Relaxed crystal structures

Tl3TaSe4 (I-43m), relaxed in r2SCAN:
{"group": "I-43m", "cell": {"a": 7.976}, "sites": [["Tl", "6b", 0, 0.5, 0.5], ["Ta", "2a", 0, 0, 0], ["Se", "8c", 0.1738, 0.1738, 0.1738]]}

Rb3TaO4 (Pnma), relaxed in r2SCAN:
{"group": "Pnma", "cell": {"a": 8.34, "b": 8.956, "c": 9.328}, "sites": [["Rb", "4c", 0.182, 0.25, -0.0045], ["Rb", "8d", 0.0384, 0.5204, 0.7353], ["Ta", "4c", 0.2198, 0.25, 0.4901], ["O", "4c", 0.0113, 0.25, 0.56], ["O", "4c", 0.2149, 0.25, 0.2904], ["O", "8d", 0.1764, 0.5782, 0.0505]]}

Rb3TaO4 (I-42m), relaxed in r2SCAN:
{"group": "I-42m", "cell": {"a": 6.929, "c": 7.543}, "sites": [["Ta", "2a", 0, 0, 0], ["Rb", "2b", 0, 0, 0.5], ["Rb", "4d", 0, 0.5, 0.25], ["O", "8i", 0.1551, 0.1551, 0.1418]]}

Cs3TaO4 (Pnma), relaxed in r2SCAN:
{"group": "Pnma", "cell": {"a": 8.799, "b": 9.323, "c": 9.764}, "sites": [["Cs", "4c", 0.1896, 0.25, -0.0023], ["Cs", "8d", 0.0291, 0.5164, 0.729], ["Ta", "4c", 0.2276, 0.25, 0.4848], ["O", "4c", 0.0257, 0.25, 0.5412], ["O", "4c", 0.2328, 0.25, 0.2939], ["O", "8d", 0.1782, 0.5848, 0.0476]]}

TlSe (I4/mcm), relaxed in r2SCAN:
{"group": "I4/mcm", "cell": {"a": 8.147, "c": 7.083}, "sites": [["Tl", "4a", 0, 0, 0.25], ["Tl", "4b", 0, 0.5, 0.25], ["Se", "8h", 0.177, 0.677, 0]]}

Ag3TaSe4 (P-43m), relaxed in r2SCAN:
{"group": "P-43m", "cell": {"a": 6.231}, "sites": [["Ag", "3c", 0, 0.5, 0.5], ["Ta", "1b", 0.5, 0.5, 0.5], ["Se", "4e", 0.2714, 0.2714, 0.2714]]}
